Relaxed point defects in Ba2TiZr2O8 (Cm)

Each is one defect in a periodic cell, named by the atoms that it adds and removes. Nearby atoms may have rearranged, and its site needn't be the most stable one. Unless it was free, the lattice is the bulk crystal's, which may come from another functional.

Zr in place of one O atom (Ba18O71Ti9Zr19, charge +6), loosely relaxed in r2SCAN:
117
Lattice="6.262 10.6378 0.0195 -6.262 10.6378 -0.0195 -4.1579 0 12.244" pbc="T T T"
Zr -2.141 6.56 0.038
Ti -6.154 10.684 0.037
Zr 2.084 14.661 0.012
O -2.153 4.374 0.064
Ti -2.045 10.583 0.077
Ti 2.242 10.586 0.071
O 2.067 12.623 0.107
O -2.134 12.799 0.15
O -0.133 14.985 0.066
O -1.967 16.701 0.332
O -6.296 10.623 1.896
O -0.01 3.785 1.976
O -2.167 6.831 2.045
O 2.1 6.86 1.988
Ba -0.015 8.636 2.04
Ba -4.177 8.703 2.042
Ba 4.221 8.656 2.042
O -2.175 10.648 1.955
O 2.064 10.564 1.96
Ba 0.049 12.325 2.046
Ba -4.207 12.604 2.016
Zr -0.437 15.629 2.033
O 0.197 17.377 2.004
Ba 4.22 12.548 2.051
O 1.465 14.78 2.052
O -1.949 16.663 3.608
O 2.065 12.633 3.947
O -2.13 12.798 3.855
Zr -0.045 4.081 3.973
O -2.16 4.383 3.978
O -0.007 6.258 4.042
Zr 2.053 6.561 3.967
O -6.333 8.652 4.032
O -4.291 10.667 4.046
O -6.345 12.573 3.986
O -4.191 15.005 3.966
O -0.126 14.994 4.016
Zr -2.141 6.565 4.096
O -2.175 8.706 4.054
O 2.031 8.667 4.057
Ti -2.035 10.591 4.139
O -0.18 10.632 4.061
Ti 2.225 10.594 4.147
O 4.065 10.616 4.068
O -4.243 6.263 4.175
Ti -6.149 10.69 4.163
Zr 2.07 14.664 4.157
Zr 0.032 17.342 4.372
Zr -2.227 14.687 4.464
O -3.859 17.328 5.949
O -0.012 3.769 5.98
O -6.279 10.628 6.005
O -2.163 10.711 6
O 2.04 10.674 6.001
Ba -2.099 1.949 6.117
O -4.327 3.853 6.087
O -2.105 6.844 6.098
Ba -0.016 8.684 6.104
Ba -4.127 8.716 6.214
Ba -4.214 12.544 6.191
Ba 0.011 12.536 6.168
O -0.181 17.425 6.248
Ba -2.092 19.411 6.183
O -2.062 14.401 6.297
O 0 6.247 7.937
Zr -6.284 14.739 7.911
Zr -4.179 17.191 7.946
O 2.014 8.671 8.035
O -6.336 12.573 8.037
O -4.2 15.027 8.046
O -2.117 4.384 8.068
Zr -2.094 6.561 8.145
O -8.496 10.644 8.121
O 2.018 12.599 8.129
Zr -4.206 4.091 8.159
O -4.193 6.27 8.174
O -6.322 8.704 8.166
O -2.164 8.691 8.173
O -4.294 10.646 8.19
O -0.145 10.643 8.152
Ti 2.169 10.638 8.243
O -2.164 12.592 8.228
Zr -6.286 6.558 8.3
Ti -6.156 10.656 8.27
Ti -1.999 10.668 8.298
Zr -2.128 14.741 8.33
O -0.043 15.036 8.289
O -2.119 16.884 8.296
O -6.257 14.404 9.957
O -4.354 17.395 10.022
Ba -8.303 8.724 10.141
Ba -0.016 8.722 10.122
O 2.043 10.615 10.109
Ba -8.411 12.574 10.098
O -4.178 3.831 10.183
O -1.866 6.704 10.209
Ba -4.146 8.655 10.23
O -6.327 10.709 10.157
O -2.111 10.659 10.188
Ba -4.161 12.531 10.226
Ba 0.031 12.601 10.21
O -6.249 6.865 10.264
O -2.262 14.463 10.302
Zr -6.379 14.692 11.793
Zr -4.126 17.33 11.898
O -2.132 16.88 12.129
O -4.238 1.944 12.17
Zr -4.194 4.083 12.2
O -2.088 4.371 12.24
O -4.168 6.26 12.23
Zr -2.101 6.564 12.236
O -6.35 8.704 12.234
O -2.108 8.664 12.175
O -4.352 10.626 12.223
O -0.089 10.615 12.233
O -8.455 10.666 12.183
O -4.222 19.288 12.159

Zr in place of one O atom (Ba18O71Ti9Zr19, charge +5, atomic moments summing to 0.4 μB), loosely relaxed in r2SCAN:
117
Lattice="6.262 10.6378 0.0195 -6.262 10.6378 -0.0195 -4.1579 0 12.244" pbc="T T T"
O -2.129 4.368 -0.003
O 2.077 4.378 0.023
O -0.035 6.26 0.002
Zr -2.147 6.572 0.036
O 2.046 12.611 0.015
O -0.072 14.995 0.039
Ti -2.049 10.595 0.072
Ti 2.232 10.599 0.062
Ti -6.174 10.692 0.05
O -2.169 12.702 0.08
O -6.312 10.641 1.917
O -2.179 10.622 1.948
O 2.063 10.601 1.945
O -0.03 3.789 2.004
O -2.168 6.83 2.038
O 2.131 6.834 1.989
Ba -0.01 8.623 2.038
Ba -4.207 8.682 2.042
Ba 4.2 8.663 2.047
Ba 0.013 12.287 2.043
Ba -4.213 12.589 2.023
O 1.792 14.618 2.031
Zr 0.011 15.472 2.029
O -0.001 17.385 2.011
Ba 4.181 12.584 2.059
O -2.165 12.684 3.903
Zr -0.031 4.095 4.014
O -2.131 4.372 4.04
O -0.028 6.259 4.026
Zr 2.076 6.581 3.997
O -6.333 8.673 4.032
O 2.027 8.689 4.024
O -6.347 12.586 4.016
O 2.043 12.616 4.004
O -4.182 15.012 3.96
O -0.06 14.997 4.021
O -2.051 16.839 4.004
O -4.267 6.216 4.079
Zr -2.145 6.576 4.081
O -2.202 8.693 4.055
O -0.184 10.616 4.064
O 4.066 10.627 4.079
O -4.313 10.659 4.054
Ti -2.042 10.603 4.152
Ti 2.225 10.603 4.167
Ti -6.169 10.694 4.167
Zr 2.138 14.653 4.247
Zr -2.198 14.673 4.277
Zr -0.025 17.359 4.36
O -0.001 3.801 6.031
O -6.301 10.632 6.023
O -2.164 10.692 6.01
O 2.048 10.655 6.017
O -4.12 17.461 6
O -4.27 3.828 6.144
O -2.138 6.822 6.092
Ba -0.012 8.669 6.105
O -2.046 14.435 6.15
Ba -2.075 1.936 6.156
Ba -4.141 8.718 6.197
Ba 0.012 12.535 6.159
Ba -4.21 12.564 6.163
Ba -2.11 19.37 6.189
O -0.031 17.492 6.251
Zr -6.29 14.721 7.991
O -4.197 15.023 8.042
Zr -4.198 17.184 7.978
O -2.113 4.374 8.113
O -0.02 6.246 8.056
Zr -2.113 6.555 8.138
O -2.161 8.698 8.13
O 2.005 8.692 8.072
O -8.489 10.642 8.131
O -0.143 10.643 8.143
O -6.337 12.594 8.086
O -2.166 12.598 8.145
O 2.014 12.592 8.149
Zr -4.201 4.081 8.214
O -4.205 6.249 8.193
O -6.334 8.704 8.181
O -4.307 10.646 8.174
Zr -2.119 14.72 8.189
O -0.038 15.023 8.245
O -2.113 16.875 8.153
Zr -6.289 6.547 8.283
Ti -6.164 10.638 8.267
Ti 2.171 10.628 8.259
Ti -1.998 10.651 8.262
O -4.201 17.473 10.028
Ba -0.033 8.698 10.124
O 2.037 10.62 10.128
O -6.326 10.693 10.149
O -2.117 10.654 10.145
Ba -8.382 12.579 10.141
O -6.225 14.457 10.069
O -4.167 3.815 10.214
O -2.043 6.794 10.178
Ba -8.315 8.727 10.154
Ba -4.16 8.657 10.221
Ba -4.172 12.539 10.198
Ba 0.045 12.575 10.188
O -2.204 14.458 10.185
O -6.303 6.839 10.25
Zr -6.354 14.687 11.942
Zr -4.184 17.353 11.924
Zr -2.012 14.651 12.11
O -4.243 1.951 12.193
Zr -4.182 4.095 12.236
Zr -2.088 6.583 12.207
O -6.366 8.69 12.218
O -2.133 8.684 12.186
O -4.353 10.62 12.219
O -0.095 10.622 12.224
O -8.474 10.659 12.196
O -2.161 16.845 12.215
O -6.219 16.855 12.213
O -4.227 19.31 12.182

Zr in place of one Ba atom (Ba17O72Ti9Zr19, charge +2), loosely relaxed in r2SCAN:
117
Lattice="6.262 10.6378 0.0195 -6.262 10.6378 -0.0195 -4.1579 0 12.244" pbc="T T T"
Zr -0.002 4.049 0.009
O -2.216 8.712 -0.005
O -2.122 16.873 0.001
Ti 2.198 10.633 0.066
O -2.329 12.549 0.125
O -0.066 15.009 0.064
Ti -6.196 10.71 0.152
O -4.337 10.899 0.387
O 2.031 10.648 1.936
O 0.072 3.757 2.021
O -2.095 6.833 2.008
O 2.056 6.811 2.015
Ba -4.179 8.621 2.016
Ba 0.013 8.661 2.022
O -6.521 10.642 2.007
O -2.093 10.752 2.015
Zr -3.353 12.253 2.012
Ba 0.132 12.61 2.026
O -2.466 14.169 2.006
O 2.075 14.473 2.018
O -0.037 17.486 2.023
Ba 4.127 8.643 2.056
Ba 4.154 12.665 2.055
O -4.357 10.893 3.654
Ti -6.201 10.707 3.944
O -2.326 12.551 3.896
Zr 0.002 4.044 4.028
O -2.111 4.388 4.032
O -0.028 6.246 4.044
O -4.208 6.258 4.05
Zr -2.098 6.528 4.049
O -6.254 8.73 4.038
O -2.199 8.715 4.023
O 1.993 8.692 4.042
O 2.013 12.597 4.049
O -0.062 15.009 3.97
O -2.118 16.872 4.014
Zr 2.04 6.572 4.071
O 4.043 10.614 4.093
O -0.105 10.655 4.091
O -6.479 12.588 4.084
Zr -2.148 14.735 4.077
Zr 2.056 14.726 4.078
O -4.209 15.056 4.133
Zr -0.025 17.21 4.06
Ti -1.919 10.577 4.184
Ti 2.2 10.634 4.195
O -2.165 10.667 6.008
O -2.081 14.402 6.039
Ba -2.097 1.998 6.115
O -4.201 3.835 6.088
O -0.01 3.809 6.115
O -2.084 6.832 6.076
Ba -4.168 8.628 6.096
O -6.223 10.649 6.079
O 2.051 10.634 6.051
Ba -4.174 12.62 6.068
O -4.168 17.476 6.096
O -0.029 17.461 6.099
Ba -2.077 19.303 6.108
Ba 0.039 8.645 6.158
Ba 0.047 12.615 6.151
Ti -6.155 10.64 7.999
O -0.007 6.239 8.139
O -4.188 6.268 8.128
Zr -6.281 6.559 8.132
Zr -2.087 6.556 8.128
O -6.334 8.694 8.129
O -2.151 8.693 8.096
O -8.447 10.637 8.101
O -4.32 10.636 8.137
O -6.331 12.582 8.14
O -2.162 12.593 8.113
O 2.027 12.59 8.136
Zr -6.274 14.697 8.101
Zr -2.1 14.702 8.14
O -4.187 15.006 8.123
O -0.019 15.02 8.14
O -2.103 16.885 8.148
Zr -4.186 17.191 8.139
Zr -4.184 4.084 8.159
O -2.096 4.379 8.154
O 2.035 8.686 8.159
Ti -1.967 10.632 8.245
O -0.118 10.639 8.152
Ti 2.23 10.64 8.279
Ba -4.139 8.638 10.13
O -2.123 10.637 10.102
Ba -4.139 12.609 10.149
O -4.187 3.81 10.181
O -6.264 6.841 10.18
O -2.067 6.844 10.161
Ba -8.348 8.637 10.166
Ba 0.036 8.678 10.224
O -6.346 10.659 10.248
O 2.144 10.651 10.16
Ba -8.353 12.622 10.184
Ba 0.02 12.62 10.219
O -6.246 14.391 10.217
O -2.108 14.473 10.166
O -4.196 17.458 10.192
O -2.108 4.421 12.132
Ti -6.099 10.573 12.07
O -4.366 1.946 12.191
O -6.275 4.388 12.229
O -4.194 6.251 12.225
Zr -6.268 6.529 12.216
Zr -2.12 6.574 12.209
O -2.17 8.692 12.199
O -4.285 10.647 12.171
O -0.121 10.616 12.217
O -2.157 12.599 12.196
Zr -6.31 14.736 12.177
Zr -2.107 14.72 12.223
O -2.11 16.889 12.223
Zr -4.186 17.211 12.233
O -4.143 19.375 12.233

Zr in place of one Ba atom (Ba17O72Ti9Zr19, charge +1, atomic moments summing to 0.9 μB), loosely relaxed in r2SCAN:
117
Lattice="6.262 10.6378 0.0195 -6.262 10.6378 -0.0195 -4.1579 0 12.244" pbc="T T T"
Zr -0.004 4.051 0.007
O -2.208 8.708 -0.005
O -2.124 16.868 0.008
Ti 2.194 10.633 0.062
Ti -6.245 10.705 0.116
O -2.265 12.557 0.109
O -0.073 14.997 0.071
O -4.274 10.915 0.362
O 0.049 3.784 2.02
O -2.101 6.832 2.011
O 2.053 6.814 2.016
Ba -4.197 8.649 2.017
Ba 4.135 8.647 2.046
Ba 0.01 8.662 2.021
O -6.459 10.637 1.992
O 2.05 10.647 1.961
O -2.063 10.748 2.009
Zr -3.389 12.2 2.018
Ba 0.124 12.604 2.026
Ba 4.158 12.655 2.048
O -2.521 14.151 2.01
O 2.082 14.466 2.018
O -0.037 17.473 2.021
O -4.259 10.933 3.639
Ti -6.265 10.706 3.918
O -2.244 12.56 3.908
Zr 0.003 4.049 4.029
O -2.114 4.392 4.038
O -0.032 6.264 4.049
Zr -2.106 6.533 4.049
O -6.256 8.706 4.041
O -2.201 8.711 4.024
O 2.009 8.692 4.046
O -0.066 14.998 3.964
O -2.119 16.868 4.008
O -4.211 6.249 4.053
Zr 2.042 6.569 4.072
O -0.108 10.639 4.093
O 4.068 10.618 4.092
O -6.463 12.614 4.086
O 2.017 12.593 4.056
Zr -2.156 14.719 4.065
Zr 2.054 14.723 4.075
O -4.215 15.061 4.147
Zr -0.028 17.21 4.059
Ti -1.944 10.582 4.19
Ti 2.2 10.633 4.174
O -2.163 10.659 6.018
Ba -4.189 12.598 6.042
O -2.09 14.406 6.039
Ba -2.095 1.992 6.116
O -4.206 3.832 6.084
O -0.019 3.824 6.123
O -2.091 6.839 6.079
Ba -4.186 8.649 6.084
O -6.216 10.647 6.121
O 2.067 10.633 6.063
O -0.035 17.448 6.103
O -4.167 17.481 6.094
Ba -2.072 19.313 6.111
Ba 0.035 8.658 6.16
Ba 0.039 12.603 6.152
Ti -6.168 10.641 8.001
O -0.013 6.247 8.141
O -4.193 6.265 8.13
Zr -6.287 6.56 8.137
Zr -2.094 6.562 8.128
O -6.324 8.686 8.137
O -2.156 8.692 8.104
O -8.429 10.639 8.103
O -4.288 10.636 8.147
O -0.13 10.639 8.147
O -2.164 12.595 8.113
O 2.03 12.591 8.135
Zr -6.28 14.698 8.107
Zr -2.107 14.696 8.138
O -4.192 15.012 8.126
O -0.027 15.016 8.141
O -2.108 16.881 8.146
Zr -4.188 17.194 8.138
Zr -4.19 4.082 8.156
O -2.103 4.384 8.152
O 2.037 8.686 8.157
O -6.323 12.59 8.15
Ti -1.999 10.634 8.253
Ti 2.224 10.642 8.253
Ba -4.15 8.643 10.139
O -2.113 10.636 10.123
O 2.145 10.649 10.144
O -4.194 3.819 10.173
O -6.273 6.837 10.184
O -2.07 6.849 10.164
Ba -8.355 8.655 10.175
Ba 0.036 8.685 10.208
O -6.329 10.655 10.249
Ba -8.356 12.606 10.21
Ba -4.148 12.605 10.151
Ba 0.015 12.618 10.2
O -6.256 14.404 10.224
O -2.116 14.471 10.17
O -4.198 17.449 10.188
O -2.117 4.427 12.12
Ti -6.108 10.581 12.074
O -4.359 1.966 12.182
O -6.28 4.389 12.226
O -4.197 6.264 12.221
Zr -6.273 6.533 12.22
Zr -2.12 6.572 12.209
O -2.154 8.694 12.205
O -4.273 10.639 12.179
O -0.099 10.621 12.217
O -2.149 12.594 12.196
Zr -6.322 14.717 12.194
Zr -2.11 14.716 12.225
O -2.113 16.881 12.221
Zr -4.191 17.208 12.233
O -4.152 19.352 12.223

Ti in place of one O atom (Ba18O71Ti10Zr18, charge +2), loosely relaxed in r2SCAN:
117
Lattice="6.262 10.6378 0.0195 -6.262 10.6378 -0.0195 -4.1579 0 12.244" pbc="T T T"
Ti -6.222 10.638 0.023
O -0.251 10.638 0.046
Ti 2.236 10.638 0.026
Ba -4.392 8.472 1.878
O -6.41 10.638 1.937
O 2.123 10.638 1.922
Ba -4.391 12.804 1.877
O -0.076 3.879 2.006
O 2.071 6.787 2.009
O -2.114 6.894 2.032
Ba 0.09 8.644 1.966
Ba 4.137 8.634 2.012
Ba 0.091 12.631 1.967
Ba 4.137 12.642 2.013
O -2.113 14.382 2.031
O 2.071 14.488 2.009
O -0.076 17.397 2.006
Ti -2.842 10.637 3.07
O -2.096 8.987 3.866
O -4.497 10.638 3.857
O -2.096 12.288 3.866
O -4.2 6.304 4.022
Zr 2.08 6.544 4.043
Zr -2.102 6.571 4.03
O -6.376 8.66 4.019
Ti -6.419 10.638 4.029
O 0.262 10.637 3.964
O -6.376 12.616 4.019
Zr -2.102 14.706 4.03
Zr 2.08 14.731 4.043
O -4.2 14.971 4.022
Zr -0.033 4.094 4.079
O -2.109 4.484 4.059
O -0.013 6.295 4.072
O 2.141 8.652 4.064
O 4.137 10.638 4.052
O 2.141 12.623 4.064
O -0.012 14.981 4.071
O -2.109 16.792 4.059
Zr -0.034 17.182 4.079
Ti 2.21 10.638 4.17
Ti -1.4 10.637 4.755
O -2.092 7.006 6.03
O -2.091 14.27 6.03
Ba -2.091 1.998 6.134
O -0.021 3.832 6.097
O -4.161 3.865 6.084
Ba -4.229 8.696 6.096
O -6.337 10.638 6.084
O 2.09 10.637 6.053
Ba -4.229 12.581 6.096
O -4.162 17.411 6.084
O -0.021 17.444 6.097
Ba -2.091 19.278 6.135
Ba 0.172 8.533 6.221
Ba 0.172 12.742 6.22
O -2.25 10.638 6.368
Zr -4.162 4.125 8.14
O -2.096 4.417 8.111
O -4.187 6.284 8.102
O -0.012 6.276 8.101
Zr -6.287 6.556 8.135
Zr -2.097 6.607 8.116
O -6.346 8.669 8.115
O 2.046 8.663 8.141
O -8.478 10.638 8.126
Ti -6.207 10.638 8.094
O -6.346 12.607 8.115
O 2.046 12.612 8.141
Zr -6.286 14.719 8.135
Zr -2.097 14.669 8.116
O -4.186 14.991 8.102
O -0.012 14.999 8.101
O -2.096 16.859 8.112
Zr -4.162 17.15 8.14
O -2.121 8.686 8.211
O -4.372 10.638 8.18
O -0.08 10.638 8.178
O -2.12 12.59 8.211
Ti -1.933 10.638 8.303
Ti 2.197 10.638 8.266
O 2.058 10.638 10.142
O -4.192 3.86 10.162
O -6.276 6.818 10.171
O -2.103 6.771 10.153
Ba -8.37 8.649 10.167
Ba 0.021 8.633 10.2
Ba -4.175 8.671 10.178
O -6.398 10.638 10.159
O -2.142 10.638 10.208
Ba -8.371 12.627 10.168
Ba -4.174 12.605 10.177
Ba 0.022 12.643 10.2
O -6.275 14.458 10.17
O -2.102 14.505 10.153
O -4.193 17.416 10.162
Ti -6.251 10.638 12.079
O -4.256 1.983 12.198
Zr -4.237 4.126 12.188
O -6.3 4.412 12.193
O -2.129 4.364 12.237
O -4.209 6.287 12.21
Zr -2.108 6.547 12.189
Zr -6.299 6.598 12.21
O -6.391 8.685 12.228
O -2.132 8.668 12.19
O -8.517 10.638 12.225
O -0.082 10.638 12.173
O -6.391 12.591 12.228
O -2.132 12.607 12.19
Zr -6.299 14.678 12.21
Zr -2.108 14.729 12.188
O -4.209 14.989 12.211
O -6.301 16.864 12.193
O -2.129 16.911 12.238
Zr -4.237 17.15 12.189
O -4.256 19.292 12.197

Ti in place of one O atom (Ba18O71Ti10Zr18, charge +4), loosely relaxed in r2SCAN:
117
Lattice="6.262 10.6378 0.0195 -6.262 10.6378 -0.0195 -4.1579 0 12.244" pbc="T T T"
Zr 2.067 14.732 0.011
O 2.064 16.887 0.008
Zr -0.037 17.216 0.03
O 2.07 4.436 0.092
Ti -6.197 10.61 0.055
Ti -1.945 10.605 0.061
Ti 2.199 10.682 0.083
O -2.115 12.651 0.069
O -0.05 15.003 0.079
O -6.338 10.626 1.928
O -2.098 10.595 1.941
O 0.273 3.954 2.008
Ti 1.98 4.765 2.016
O 2.112 6.57 2.015
O -2.048 6.831 1.984
Ba -4.17 8.629 2.028
Ba 0.032 8.642 2.029
O 2.053 10.648 1.951
Ba -4.158 12.326 2.037
Ba 0.049 12.57 2.042
O 2.099 14.423 2.022
O -0.053 17.473 2.04
Ba 4.167 8.664 2.064
Ba 4.189 12.605 2.054
O -2.111 12.656 3.923
O -4.177 15.06 3.91
O -2.089 4.375 4.019
O -4.191 6.25 4.019
Zr -2.086 6.579 4.003
O -6.352 8.69 4.039
O -2.135 8.697 4.018
O 2.034 8.651 4.007
O -6.35 12.63 3.992
Zr 2.067 14.731 4.043
O -0.045 15.007 3.983
O 0.015 6.251 4.082
O -4.337 10.625 4.058
Ti -1.941 10.608 4.138
O -0.098 10.63 4.057
O 4.053 10.639 4.079
O 2.03 12.583 4.053
O -2.126 16.886 4.108
Zr -0.033 17.221 4.085
Zr -0.083 4.042 4.181
Ti -6.198 10.614 4.162
Ti 2.202 10.68 4.18
Zr -2.051 14.689 4.204
Zr 2.076 6.677 4.311
O -4.196 3.815 6.044
O -2.072 6.843 6.03
O 2.056 10.617 6.037
O -6.322 10.663 6.023
O -2.113 10.682 5.988
O 0.099 3.845 6.115
Ba -4.17 8.674 6.1
Ba -4.163 12.549 6.139
O -2.2 14.474 6.12
O -0.011 17.46 6.107
Ba -2.1 1.949 6.155
Ba -0.009 8.71 6.175
Ba 0.024 12.583 6.154
O -4.175 17.475 6.199
Ba -2.044 19.335 6.187
O -2.095 4.386 8.038
Zr -2.1 6.548 8.009
Zr -4.187 4.078 8.058
O -4.185 6.246 8.087
O -0.014 6.245 8.146
Zr -6.277 6.552 8.128
O -6.32 8.701 8.128
O -2.157 8.702 8.067
O -8.471 10.645 8.149
O -4.305 10.65 8.138
O -6.327 12.608 8.117
O -2.15 12.598 8.133
O 2.025 12.595 8.123
Zr -6.277 14.716 8.136
O -0.019 15.005 8.14
O 2.025 8.692 8.182
Ti -6.159 10.647 8.25
O -0.127 10.644 8.152
Zr -2.106 14.712 8.217
O -4.2 15.017 8.229
O -2.104 16.88 8.171
Ti -1.983 10.63 8.254
Ti 2.196 10.632 8.28
Zr -4.189 17.183 8.259
O -4.088 3.85 10.131
O -2.081 6.847 10.059
Ba -4.192 8.686 10.135
O -2.122 10.619 10.123
O -6.283 10.678 10.139
O 2.039 10.664 10.15
O -6.249 6.814 10.162
Ba -8.324 8.662 10.205
Ba 0.051 8.708 10.185
Ba -8.347 12.556 10.185
Ba -4.134 12.589 10.19
Ba 0.001 12.595 10.18
O -6.388 14.472 10.179
O -2.099 14.462 10.22
O -4.174 17.464 10.234
Zr -2.087 6.677 11.971
Zr -4.243 4.047 12.069
Zr -6.214 14.691 12.108
O -4.249 1.999 12.23
O -6.253 4.376 12.224
O -4.149 6.262 12.162
Zr -6.25 6.58 12.191
O -6.301 8.692 12.177
O -2.126 8.655 12.241
O -8.495 10.63 12.207
O -4.268 10.628 12.212
O -0.112 10.644 12.226
O -2.138 12.587 12.199
O -6.286 16.887 12.17
O -4.25 19.325 12.215

Ti in place of one O atom (Ba18O71Ti10Zr18, charge +6), loosely relaxed in r2SCAN:
117
Lattice="6.262 10.6378 0.0195 -6.262 10.6378 -0.0195 -4.1579 0 12.244" pbc="T T T"
O -0.011 6.208 0.001
Ti -6.073 10.663 0.004
Zr 2.036 14.651 0.021
O -2.109 16.886 -0.007
O 2.06 16.86 0.037
Ti 2.147 10.658 0.054
O -2.189 10.749 1.772
O -2.11 14.646 1.79
O -6.24 10.649 1.874
O 2 10.622 1.935
O 0.038 3.786 1.975
O 2.479 6.605 1.985
O -2.099 6.822 1.987
Ba -4.156 8.672 2.048
Ba -0.019 8.679 2.045
Ba 4.193 8.945 2.043
Ba 4.177 12.632 2.037
O 2.014 14.415 2.026
Ti -2.11 16.448 2.036
O -0.431 17.239 1.988
Ba 0.011 12.548 2.064
Ba -4.208 12.603 2.064
O -6.306 8.613 3.943
O -2.115 16.756 3.932
Zr -0.013 4.026 3.995
O -2.112 4.362 4.008
O -4.226 6.239 3.994
O -0.004 6.231 3.982
Zr -2.115 6.514 4.01
O 2.002 8.602 3.977
O -2.169 8.685 3.992
O -0.155 10.606 4.045
O -6.312 12.548 4
O -2.161 12.585 3.967
O 1.982 12.55 4.046
O -4.162 14.979 4.028
O -4.281 10.614 4.053
O 4.015 10.629 4.073
Zr 2.043 14.663 4.071
O -0.068 14.989 4.076
Zr 1.994 6.56 4.172
Ti -6.128 10.626 4.156
Ti -2.003 10.576 4.195
Ti 2.155 10.632 4.17
Zr 0.036 17.201 4.209
Zr -2.114 14.541 4.324
O 0.015 3.789 6.044
O -2.083 6.795 6.035
O -6.293 10.564 5.996
O -2.122 10.622 6.027
O 2.016 10.569 6.027
Ba -2.109 1.935 6.085
O -4.196 3.793 6.072
Ba -4.152 8.646 6.143
Ba -0.011 8.651 6.14
O -4.104 17.38 6.081
O -0.092 17.416 6.129
Ba -2.089 19.325 6.132
Ba -4.195 12.528 6.16
Ba 0.052 12.545 6.183
O -2.11 14.383 6.204
Zr -2.09 6.52 8.05
O -6.356 12.521 8.006
Zr -6.281 14.656 7.986
Zr -4.201 4.066 8.109
O -2.094 4.345 8.115
O -4.189 6.244 8.114
O -0.011 6.178 8.085
O -2.141 8.641 8.107
O 2.014 8.616 8.135
O -6.342 8.662 8.143
O -8.501 10.583 8.099
O -4.333 10.595 8.139
O 2.024 12.545 8.129
Zr -4.203 17.145 8.126
Zr -6.285 6.526 8.202
Ti -6.177 10.619 8.214
O -0.101 10.589 8.156
Ti 2.166 10.588 8.244
O -2.14 12.535 8.159
O -4.202 14.97 8.157
O -0.024 15.009 8.154
O -2.12 16.856 8.216
Ti -1.949 10.603 8.255
Zr -2.099 14.698 8.264
Ba -8.455 12.571 10.028
O -4.196 3.811 10.149
O -1.996 6.738 10.145
Ba -8.333 8.643 10.107
Ba -4.161 8.643 10.116
O -2.121 10.566 10.125
O 2.063 10.573 10.141
Ba -4.065 12.523 10.117
O -6.257 14.127 10.097
O -6.265 6.783 10.21
Ba 0.013 8.685 10.194
O -6.338 10.702 10.159
Ba 0.03 12.584 10.209
O -2.068 14.414 10.227
O -4.285 17.37 10.176
Zr -6.259 14.9 11.828
O -2.043 4.338 12.103
Zr -2.202 6.617 12.078
O -8.367 10.697 12.132
O -4.371 10.705 12.146
O -4.219 15.004 12.118
Zr -4.06 17.258 12.11
O -4.19 1.918 12.154
Zr -4.152 4.017 12.174
O -6.269 4.319 12.235
Zr -6.261 6.436 12.233
O -6.275 8.599 12.184
O -2.235 8.626 12.239
Ti -6.203 10.388 12.19
O -0.165 10.62 12.213
O -2.183 12.56 12.203
O -4.115 19.279 12.238

Ti in place of one O atom (Ba18O71Ti10Zr18, charge +3, atomic moments summing to 0.7 μB), loosely relaxed in r2SCAN:
117
Lattice="6.262 10.6378 0.0195 -6.262 10.6378 -0.0195 -4.1579 0 12.244" pbc="T T T"
O -2.262 8.719 0.026
Ti -6.216 10.638 0.039
O -4.356 10.638 -0.002
O -0.268 10.638 0.028
Ti 2.248 10.638 0.028
O -2.262 12.557 0.026
Ba -4.417 8.439 1.892
O -6.401 10.638 1.939
O 2.111 10.638 1.91
Ba -4.417 12.837 1.891
O -0.083 3.885 2.01
O 2.07 6.79 2.008
O -2.112 6.901 2.032
Ba 0.104 8.639 1.965
Ba 4.136 8.629 2.013
Ba 0.104 12.637 1.966
Ba 4.136 12.647 2.013
O -2.112 14.375 2.032
O 2.071 14.485 2.008
O -0.083 17.392 2.011
Ti -2.878 10.638 3.031
O -2.105 9.011 3.835
O -2.105 12.265 3.835
O -4.478 10.638 3.886
O -4.201 6.304 4.02
Zr 2.077 6.545 4.042
Zr -2.102 6.559 4.028
O -6.366 8.667 4.017
O 0.255 10.637 3.993
O -6.367 12.609 4.017
Zr -2.102 14.717 4.028
Zr 2.077 14.73 4.042
O -4.201 14.971 4.02
Zr -0.035 4.097 4.088
O -2.11 4.481 4.062
O -0.013 6.292 4.073
O 2.142 8.658 4.062
Ti -6.442 10.638 4.054
O 4.155 10.638 4.052
O 2.142 12.618 4.062
O -0.013 14.984 4.073
O -2.11 16.795 4.062
Zr -0.035 17.179 4.089
Ti 2.2 10.638 4.187
Ti -1.427 10.638 4.737
O -2.089 7.014 6.022
O -6.338 10.638 6.049
O 2.101 10.637 6.041
O -2.088 14.262 6.022
Ba -2.099 2.01 6.142
O -0.021 3.826 6.103
O -4.161 3.866 6.084
Ba -4.229 8.685 6.095
Ba -4.228 12.592 6.095
O -4.162 17.41 6.084
O -0.021 17.45 6.103
Ba -2.098 19.265 6.142
Ba 0.174 8.528 6.223
Ba 0.175 12.748 6.223
O -2.232 10.638 6.351
Zr -4.162 4.13 8.141
O -2.094 4.416 8.116
O -4.185 6.29 8.106
O -0.009 6.267 8.104
Zr -6.286 6.561 8.142
Zr -2.092 6.605 8.113
O -6.351 8.681 8.108
O 2.049 8.664 8.142
O -8.476 10.638 8.129
Ti -6.204 10.638 8.074
O -6.351 12.594 8.108
O 2.049 12.611 8.143
Zr -6.286 14.715 8.142
Zr -2.092 14.67 8.113
O -4.185 14.985 8.106
O -0.009 15.008 8.104
O -2.094 16.86 8.116
Zr -4.162 17.145 8.141
O -2.109 8.691 8.201
O -4.387 10.638 8.156
O -0.062 10.638 8.178
O -2.109 12.585 8.201
Ti -1.905 10.638 8.307
Ti 2.201 10.638 8.283
O -2.098 6.772 10.149
O 2.063 10.638 10.149
O -2.097 14.503 10.149
O -4.193 3.862 10.165
O -6.275 6.855 10.181
Ba -8.386 8.636 10.167
Ba 0.026 8.628 10.207
Ba -4.15 8.663 10.167
O -6.369 10.638 10.152
O -2.139 10.638 10.194
Ba -8.387 12.639 10.167
Ba -4.149 12.613 10.167
Ba 0.026 12.648 10.207
O -6.274 14.42 10.18
O -4.194 17.415 10.165
Ti -6.25 10.638 12.007
O -4.255 1.982 12.203
Zr -4.241 4.132 12.189
O -6.302 4.429 12.194
O -2.131 4.362 12.241
O -4.211 6.294 12.211
Zr -2.107 6.547 12.187
Zr -6.301 6.603 12.216
O -2.13 8.67 12.185
O -0.074 10.638 12.178
O -2.13 12.606 12.185
Zr -6.301 14.673 12.216
Zr -2.107 14.728 12.187
O -4.211 14.982 12.211
O -6.302 16.848 12.194
O -2.131 16.913 12.241
Zr -4.242 17.143 12.189
O -4.255 19.293 12.203
